Relaxed surfaces of HfVIr (Cmcm)

Miller indices refer to the conventional cell with roughly a = 5.4 Å, b = 8.8 Å, c = 8.2 Å. A slab's termination, or an adsorbate's site, needn't be the most stable one. Unless it was free, the lattice is the bulk crystal's, which may come from another functional.

A (110) slab (12 Hf, 12 Ir and 12 V atoms, net moment 1.3 μB), relaxed in r2SCAN:
36
Lattice="5.1198 0 0 0 8.2619 0 0 0 27.2771" pbc="T T F"
Hf 2.628 4.617 7.623
Ir 4.804 6.233 7.576
Hf 2.621 7.806 7.61
V 1.107 2.078 8.193
Ir 3.557 2.073 8.389
V 0.055 4.143 9.044
V 0.048 8.26 9.042
Ir 1.417 6.209 9.772
V 3.901 6.191 9.886
Hf 2.673 0.517 10.579
Ir 0.126 2.058 10.599
Hf 2.676 3.613 10.577
Hf 0.194 4.645 12.109
Ir 2.742 6.194 12.089
Hf 0.191 7.745 12.108
Ir 1.517 2.066 12.866
V 4.145 2.065 12.852
V 2.854 0 13.639
V 2.854 4.131 13.639
V 1.562 6.197 14.425
Ir 4.19 6.195 14.412
Hf 0.397 0.517 15.169
Ir 2.966 2.068 15.188
Hf 0.393 3.617 15.168
Hf 3.031 4.649 16.7
Ir 0.461 6.204 16.679
Hf 3.035 7.745 16.698
V 1.806 2.071 17.391
Ir 4.29 2.053 17.505
V 0.54 0.002 18.235
V 0.533 4.119 18.233
Ir 2.15 6.189 18.888
V 4.6 6.184 19.085
Hf 3.087 0.456 19.667
Ir 0.903 2.029 19.702
Hf 3.08 3.645 19.654

A (010) slab (12 Hf, 12 Ir and 12 V atoms), relaxed in r2SCAN:
36
Lattice="5.4055 0 0 0 8.2619 0 0 0 26.7209" pbc="T T F"
V 0 2.066 7.455
Hf 2.703 0.456 7.676
Hf 2.703 3.676 7.676
Ir 1.384 6.197 8.462
Ir 4.022 6.197 8.462
V 0 0.052 8.883
V 0 4.079 8.883
Ir 1.371 2.066 9.724
Ir 4.035 2.066 9.724
Hf 2.703 4.645 10.504
V 0 6.196 10.542
Hf 2.703 7.748 10.504
V 2.703 2.065 11.849
Hf 0 0.528 11.878
Hf 0 3.603 11.878
Ir 1.331 6.196 12.648
Ir 4.075 6.196 12.648
V 2.703 0 13.36
V 2.703 4.131 13.36
Ir 1.331 2.065 14.073
Ir 4.075 2.065 14.073
Hf 0 4.659 14.843
Hf 0 7.734 14.843
V 2.703 6.196 14.872
Hf 2.703 0.514 16.217
V 0 2.065 16.178
Hf 2.703 3.617 16.217
Ir 1.371 6.196 16.997
Ir 4.035 6.196 16.997
V 0 4.183 17.838
V 0 8.21 17.838
Ir 1.384 2.065 18.259
Ir 4.022 2.065 18.259
Hf 2.703 4.586 19.044
Hf 2.703 7.806 19.044
V 0 6.196 19.266

A (001) slab (8 Hf, 8 Ir and 8 V atoms, net moment 4.1 μB), relaxed in r2SCAN with the first 8 atoms held:
24
Lattice="5.1198 0 0 -2.2662 4.5909 0 0 0 29.9775" pbc="T T F"
Hf 0.185 3.067 13.177
V 0 0 13.696
Hf 2.668 1.524 14.216
Ir 0.108 1.548 15.762
V -0.982 3.793 15.762
Ir 1.514 3.809 15.762
Hf 2.668 1.524 17.308
V 0 0 17.827
V -1.093 3.862 7.385
Ir 0.024 1.601 7.761
Ir 1.428 3.86 7.761
Hf 2.645 1.538 8.909
V -2.258 4.586 9.624
Hf 0.188 3.065 10.085
Ir 1.338 0.786 11.639
V 3.812 0.813 11.639
Ir 2.742 3.043 11.639
Hf 0.189 3.065 18.326
Ir 1.353 0.767 19.884
V 3.879 0.771 19.897
Ir 2.765 3.038 19.884
Hf 0.176 3.073 21.352
V 5.103 0.01 22.083
Hf 2.647 1.537 22.292

A (113) slab (20 Hf, 20 Ir and 20 V atoms, net moment 4.5 μB), relaxed in r2SCAN with the first 19 atoms held:
60
Lattice="5.1198 0 0 1.6788 16.0608 0 0 0 26.6025" pbc="T T F"
Ir 3.193 13.857 11.231
V 5.817 13.871 11.222
Hf 2.668 0.551 11.381
Ir 5.012 4.515 12.018
V 2.266 8.187 12.223
Ir 4.641 11.859 12.429
Hf 1.864 15.823 13.065
Ir 1.34 2.517 13.216
V 3.835 2.503 13.224
Hf 2.451 5.29 13.356
V 4.532 14.249 13.404
Hf 4.935 7.147 13.452
V 3.55 9.934 13.584
Ir 6.046 9.92 13.592
Hf 2.081 12.675 13.743
Ir 2.745 0.578 14.379
V 5.12 4.25 14.585
Ir 2.374 7.922 14.791
Hf 4.718 11.886 15.427
V 6.78 15.974 7.51
Ir 2.318 3.825 8.042
V 3.271 10.364 8.412
Hf 4.896 7.673 8.495
V 2.346 6.117 8.627
Ir 5.805 10.459 8.696
Hf 1.821 13.14 8.68
V 1.296 1.693 8.844
Hf 4.349 15.019 8.811
Ir 3.786 1.688 8.924
Hf 4.978 4.424 8.986
Ir 2.234 8.476 9.621
V 4.499 12.157 9.803
Ir 1.798 15.782 10.085
Hf 2.467 3.718 10.69
Ir 3.632 6.469 10.847
V 1.003 6.446 10.867
Hf 4.718 9.233 11.03
V 5.143 2.11 11.051
Hf 2.097 11.089 11.075
V 3.245 14.634 15.584
Ir 5.876 14.63 15.555
Hf 0.167 1.364 15.718
Hf 2.667 3.213 15.78
V 2.244 10.336 15.757
V 1.258 5.99 15.936
Ir 3.76 5.967 15.953
Hf 4.937 8.728 16.102
Ir 2.155 12.777 16.893
V 2.866 0.264 17.003
Ir 5.152 3.975 17.198
Ir 3.755 10.716 17.748
Hf 2.428 7.995 17.791
Hf 4.632 13.44 17.935
V 1.154 10.805 17.98
Hf 2.051 15.421 18.049
Ir 1.551 1.967 18.105
V 5.04 6.345 18.173
Hf 2.487 4.79 18.314
V 4.068 2.085 18.389
Ir 5.146 8.635 18.746

A (112) slab (16 Hf, 16 Ir and 16 V atoms, net moment 6.3 μB), relaxed in r2SCAN:
48
Lattice="5.1198 0 0 -0.5874 12.3518 0 0 0 27.0225" pbc="T T F"
Hf 2.596 0.831 7.773
V 3.32 10.453 7.877
Ir 0.748 10.621 8.067
Hf -0.268 7.767 8.397
Ir 2.255 3.798 8.645
V 2.293 6.234 8.777
V -0.56 12.346 9.003
Ir 2.194 8.766 9.357
Hf -0.201 4.617 9.465
V 1.258 1.97 9.914
Ir 3.767 1.92 9.954
Hf 2.089 11.525 10.373
Hf -0.418 9.718 10.633
V 1 6.976 10.931
Ir 3.616 7 10.91
Hf 2.464 4.285 11.304
Ir 0.108 0.231 11.544
V 0.006 2.773 11.965
V 2.264 8.92 11.993
Ir -0.105 5.321 12.423
Hf 2.658 1.298 12.614
Ir 0.924 10.871 13.031
V 3.541 10.889 13.019
Hf -0.182 8.136 13.388
Hf 2.448 6.329 13.634
Ir 1.342 3.594 13.992
V 3.845 3.577 14.003
Hf 0.195 0.816 14.408
Ir 2.371 9.144 14.6
V 0.002 5.545 15.029
V 2.26 11.692 15.057
Ir 2.746 1.882 15.479
Hf -0.198 10.18 15.718
V 1.266 7.489 16.091
Ir 3.77 7.466 16.113
Hf 2.684 4.747 16.39
Hf 0.178 2.94 16.65
V 1.595 0.143 17.108
Ir 4.206 0.194 17.069
Hf 2.467 9.848 17.558
Ir 0.072 5.699 17.665
V 2.826 2.119 18.02
V -0.027 8.232 18.245
Ir 0.011 10.667 18.377
Hf 2.534 6.698 18.626
Ir 1.518 3.845 18.956
V 4.066 4.012 19.145
Hf 0.257 1.282 19.25

A (021) slab (12 Hf, 12 Ir and 12 V atoms, net moment 0.3 μB), relaxed in r2SCAN with the first 12 atoms held:
36
Lattice="5.4055 0 0 -2.7028 9.3363 0 0 0 25.8801" pbc="T T F"
Hf 0 5.459 11.348
V 0 2.532 11.36
V 0 0 11.736
Hf 2.703 3.877 12.125
V 2.703 6.804 12.113
Hf 0 8.196 12.788
Ir 1.372 1.49 13.34
Ir 4.034 1.49 13.34
V 0 3.656 13.66
Ir -1.372 5.821 13.981
Ir 1.372 5.821 13.981
Hf 2.703 8.451 14.532
V 2.703 4.763 7.521
Hf 2.703 7.567 7.727
V 2.703 2.032 7.911
V 0 8.891 8.159
Hf 0 5.782 8.393
Hf 0 1.006 8.976
Ir 1.344 3.49 9.491
Ir 4.061 3.49 9.491
V 2.703 5.65 9.76
Ir -1.329 7.861 10.126
Ir 1.329 7.861 10.126
Hf 2.703 1.136 10.668
V 2.703 0.526 15.236
Hf 2.703 3.398 15.211
V 0 7.307 15.538
V 0 4.797 15.94
Hf 0 1.823 16.194
Hf 2.703 6.155 16.618
Ir -1.409 8.644 17.094
Ir 1.409 8.644 17.094
V 2.703 1.501 17.565
Ir 1.383 3.885 17.613
Ir 4.023 3.885 17.613
Hf 0 6.495 18.189

A (130) slab (16 Hf, 16 Ir and 16 V atoms, net moment 1.6 μB), relaxed in r2SCAN:
48
Lattice="8.2619 0 0 0 9.2006 0 0 0 25.199" pbc="T T F"
V 6.199 1.464 7.568
Ir 2.083 0.182 7.789
V 0.028 5.067 8.728
V 4.124 5.125 8.735
Hf 7.794 8.147 8.829
Hf 4.591 8.166 8.845
Hf 0.507 1.98 8.866
Hf 3.622 2.007 8.869
Ir 6.219 3.575 8.891
Ir 2.031 6.693 8.922
Ir 6.198 1.141 10.031
Ir 2.051 4.197 9.95
V 6.18 5.853 10.029
V 2.063 8.837 10.03
Hf 4.643 3.391 11.332
Hf 7.748 3.381 11.33
Hf 0.491 6.442 11.293
Hf 3.625 6.447 11.296
Ir 6.197 7.969 11.346
V 4.134 0.316 11.364
V 8.259 0.31 11.364
Ir 2.064 1.894 11.363
V 2.067 4.074 12.528
Ir 6.198 5.612 12.547
V 6.194 1.016 12.671
Ir 2.064 8.679 12.652
Ir 6.198 3.196 13.836
V 0.003 4.781 13.835
V 4.128 4.775 13.835
Hf 0.514 1.71 13.869
Hf 3.619 1.7 13.867
Ir 2.065 6.322 13.853
Hf 4.637 7.845 13.903
Hf 7.771 7.849 13.906
Ir 6.211 0.894 15.249
Ir 2.064 3.949 15.168
V 6.199 5.454 15.169
V 2.081 8.438 15.17
Ir 2.043 1.515 16.308
Hf 4.64 3.084 16.33
Hf 7.755 3.111 16.333
Ir 6.231 7.599 16.277
Hf 0.468 6.145 16.37
Hf 3.67 6.125 16.354
V 8.234 0.024 16.471
V 4.138 9.166 16.464
Ir 6.179 4.909 17.41
V 2.063 3.627 17.631

A (111) slab (12 Hf, 12 Ir and 12 V atoms), relaxed in r2SCAN with the first 12 atoms held:
36
Lattice="5.1198 0 0 2.2662 9.4518 0 0 0 26.3817" pbc="T T F"
Hf 4.935 4.647 11.513
Ir 3.606 7.266 12.12
V 6.102 7.259 12.134
V 0 0 12.44
V 1.284 2.193 12.745
Ir 3.78 2.185 12.759
Hf 2.451 4.805 13.367
Hf 4.935 9.165 14.024
Ir 5.012 6.168 14.097
V 5.12 3.611 14.446
Ir 5.228 1.054 14.796
Hf 2.451 7.508 14.869
Hf 2.022 6.831 7.778
V 0.875 0.041 8.062
Ir 5.644 9.421 8.241
V 2.297 2.265 8.357
V 3.609 4.517 8.682
Ir 6.03 4.585 8.811
Hf 4.719 7.071 9.456
Hf 4.937 1.949 9.946
Ir 2.197 8.395 10.093
V 2.303 5.799 10.473
Ir 2.37 3.245 10.729
Hf 2.451 0.317 10.854
Hf 2.659 2.418 15.541
Ir 1.346 5.032 16.136
V 3.817 5.03 16.128
V 5.126 7.243 16.431
Ir 3.792 9.412 16.769
V 6.399 9.436 16.763
Hf 5.264 2.562 17.294
Hf 2.709 7.07 18.014
Ir 2.911 3.927 18.085
V 2.803 1.406 18.434
Hf 5.398 5.206 18.695
Ir 5.339 7.865 18.692

A (101) slab (20 Hf, 20 Ir and 20 V atoms, net moment 3.8 μB), relaxed in r2SCAN:
60
Lattice="8.6965 0 0 0 9.8731 0 0 0 26.3084" pbc="T T F"
V 7.268 8.019 7.497
Hf 1.455 4.422 8.428
Hf 2.867 9.202 8.413
V 8.649 0.121 8.618
V 4.413 4.989 8.585
Ir 0.648 7.528 8.72
Ir 5.184 7.657 8.683
Ir 3.637 2.68 8.795
Ir 7.903 2.815 8.765
Hf 5.76 0.44 9.011
Hf 7.295 5.431 9.011
V 1.551 1.702 9.736
V 2.827 6.635 9.721
Hf 5.829 3.018 10.635
Hf 7.218 7.965 10.669
Ir 3.603 0.934 10.862
Ir 7.943 0.973 10.893
V 0.033 3.424 10.917
Ir 0.752 5.903 10.879
Ir 5.091 5.916 10.88
V 4.319 8.352 10.927
Hf 2.92 3.871 11.154
Hf 1.442 8.814 11.169
V 5.837 0.256 12.051
V 7.199 5.198 12.055
Hf 1.461 1.541 12.845
Hf 2.89 6.476 12.842
Ir 5.081 4.473 13.128
Ir 7.962 9.403 13.132
V 4.348 1.977 13.154
Ir 0.734 4.424 13.177
V 0 6.914 13.154
Ir 3.615 9.354 13.181
Hf 7.235 2.413 13.463
Hf 5.807 7.352 13.467
V 2.859 3.698 14.258
V 1.497 8.629 14.254
Hf 7.254 5.013 15.14
Hf 5.777 0.083 15.154
V 8.663 0.53 15.392
Ir 0.754 2.981 15.415
Ir 5.093 3.02 15.447
V 4.378 5.475 15.381
Ir 3.605 7.911 15.428
Ir 7.945 7.924 15.43
Hf 1.478 5.862 15.639
Hf 2.868 0.936 15.674
V 7.145 2.252 16.572
V 5.87 7.192 16.587
Hf 2.937 3.514 17.297
Hf 1.401 8.397 17.298
Ir 0.793 1.139 17.544
Ir 5.059 1.274 17.514
Ir 3.512 6.17 17.626
Ir 8.049 6.3 17.588
V 0.047 3.833 17.69
V 4.283 8.838 17.723
Hf 5.829 4.626 17.896
Hf 7.241 9.405 17.881
V 1.428 5.808 18.812

A (011) slab (16 Hf, 16 Ir and 16 V atoms, net moment 2.9 μB), relaxed in r2SCAN with the first 18 atoms held:
48
Lattice="5.4055 0 0 0 11.9954 0 0 0 26.8049" pbc="T T F"
Hf 0 5.295 11.248
Hf 2.703 3.548 11.476
Ir 1.372 0.897 11.861
Ir 4.034 0.897 11.861
Hf 0 10.26 12.229
V 2.703 6.324 12.403
V 0 2.845 12.859
V 2.703 8.843 12.859
V 2.703 11.362 13.315
Hf 0 7.425 13.49
Ir 1.372 4.794 13.857
Ir 4.034 4.794 13.857
Hf 2.703 2.143 14.242
Hf 0 0.395 14.471
Ir 1.331 9.74 14.856
Ir 4.074 9.74 14.856
Hf 2.703 7.108 15.223
V 0 3.172 15.398
Hf 0 1.842 7.717
Ir 1.404 11.229 8.132
Ir 4.001 11.229 8.132
Hf 2.703 8.416 8.366
Hf 0 6.47 8.535
Ir 1.375 3.988 8.934
Ir 4.031 3.988 8.934
Hf 2.703 1.444 9.237
V 0 9.416 9.242
V 2.703 5.959 9.777
V 0 0.043 9.885
V 0 2.549 10.371
Hf 2.703 10.574 10.493
Ir 1.329 7.942 10.814
Ir 4.077 7.942 10.814
V 0 5.689 15.824
V 2.703 11.695 15.94
V 0 8.263 16.312
Hf 2.703 4.25 16.499
Ir 1.341 1.673 16.854
Ir 4.065 1.673 16.854
Hf 0 11.071 17.219
Hf 2.703 9.129 17.452
Ir 1.371 6.539 17.782
Ir 4.034 6.539 17.782
Hf 0 3.965 18.164
V 2.703 11.843 18.378
V 2.703 2.66 18.835
V 0 8.46 18.772
V 2.703 5.081 19.214

A (131) slab (20 Hf, 20 Ir and 20 V atoms, net moment 4 μB), relaxed in r2SCAN with the first 24 atoms held:
60
Lattice="9.2006 0 0 4.4369 8.6479 0 0 0 26.8099" pbc="T T F"
Hf 1.364 0.255 11.182
V 4.437 0.755 11.325
Hf 7.51 1.254 11.468
Ir 2.886 2.731 11.926
Ir 12.772 7.055 11.926
V 8.159 7.036 11.988
Hf 7.51 4.209 12.381
V 4.437 4.701 12.545
Hf 10.565 5.194 12.709
V 9.915 2.367 13.103
Ir 5.303 2.348 13.165
Ir 5.988 6.672 13.164
Hf 10.565 8.149 13.623
V 0 0 13.766
Hf 3.073 0.499 13.908
Ir 7.649 1.976 14.367
V 3.722 6.281 14.429
Ir 8.335 6.3 14.366
Hf 3.073 3.454 14.822
V 9.201 3.947 14.986
Hf 6.128 4.439 15.15
V 5.478 1.612 15.543
Ir 0.866 1.593 15.605
Ir 10.752 5.917 15.605
V 4.012 6.199 7.702
Hf 7.231 5.669 7.759
Hf 10.214 6.844 8.035
V 9.74 4.098 8.127
Ir 4.733 3.909 8.477
Ir 5.594 8.106 8.566
Hf 5.914 1.161 8.833
V 8.953 1.531 8.796
Hf 2.814 1.937 9.069
Ir 7.345 3.489 9.421
Ir 8.095 7.858 9.371
V 12.551 7.772 9.517
Hf 2.717 4.944 9.97
V 8.902 5.415 10.092
Hf 5.791 5.943 10.301
V 5.166 3.109 10.688
Ir 9.732 3.056 10.685
Ir 10.408 7.438 10.773
Hf 6.116 7.392 16.047
V 9.194 7.886 16.176
Hf 12.282 8.418 16.328
Ir 3.913 5.515 16.805
Ir 3.192 1.194 16.866
V 8.5 5.543 16.891
Hf 7.738 2.753 17.402
V 4.746 3.125 17.489
Hf 10.898 3.667 17.528
Ir 5.681 0.722 17.967
V 0.988 0.844 17.986
Ir 6.353 5.157 17.951
Hf 10.913 6.629 18.407
V 4.783 7.039 18.639
Hf 7.817 7.692 18.639
Ir 8.085 0.252 18.966
Ir 9.081 4.847 19.018
V 3.891 4.695 19.374

A (100) slab (16 Hf, 16 Ir and 16 V atoms, net moment 6.2 μB), relaxed in r2SCAN:
48
Lattice="8.2619 0 0 0 8.6965 0 0 0 25.8513" pbc="T T F"
Ir 2.076 1.057 7.741
Ir 6.185 7.64 7.741
V 0 0 8.845
V 4.131 0 8.843
V 6.25 1.449 8.95
V 2.012 7.248 8.95
Hf 0.566 2.837 9.065
Hf 3.608 2.823 9.073
Hf 4.654 5.874 9.073
Hf 7.696 5.86 9.065
Ir 6.204 3.634 10.033
Ir 2.058 5.062 10.033
Ir 2.071 0.702 10.356
Ir 6.191 7.995 10.356
Hf 4.659 1.434 11.586
Hf 7.753 1.441 11.592
V 2.07 2.864 11.603
V 0 4.348 11.551
V 4.131 4.348 11.553
V 6.192 5.832 11.603
Hf 0.509 7.256 11.592
Hf 3.603 7.262 11.586
Ir 6.191 3.584 12.839
Ir 2.071 5.112 12.839
Ir 2.071 0.764 13.012
Ir 6.191 7.933 13.012
V 6.192 1.484 14.248
V 2.07 7.212 14.248
V 0 0 14.3
V 4.131 0 14.299
Hf 0.509 2.908 14.26
Hf 3.603 2.914 14.265
Hf 4.659 5.783 14.265
Hf 7.753 5.789 14.26
Ir 6.191 3.646 15.496
Ir 2.071 5.05 15.496
Ir 2.058 0.714 15.818
Ir 6.204 7.983 15.818
Hf 4.654 1.525 16.779
Hf 7.696 1.512 16.787
Hf 0.566 7.185 16.787
Hf 3.608 7.171 16.779
V 2.012 2.9 16.901
V 6.25 5.797 16.901
V 0 4.348 17.006
V 4.131 4.348 17.008
Ir 6.185 3.291 18.11
Ir 2.076 5.405 18.11
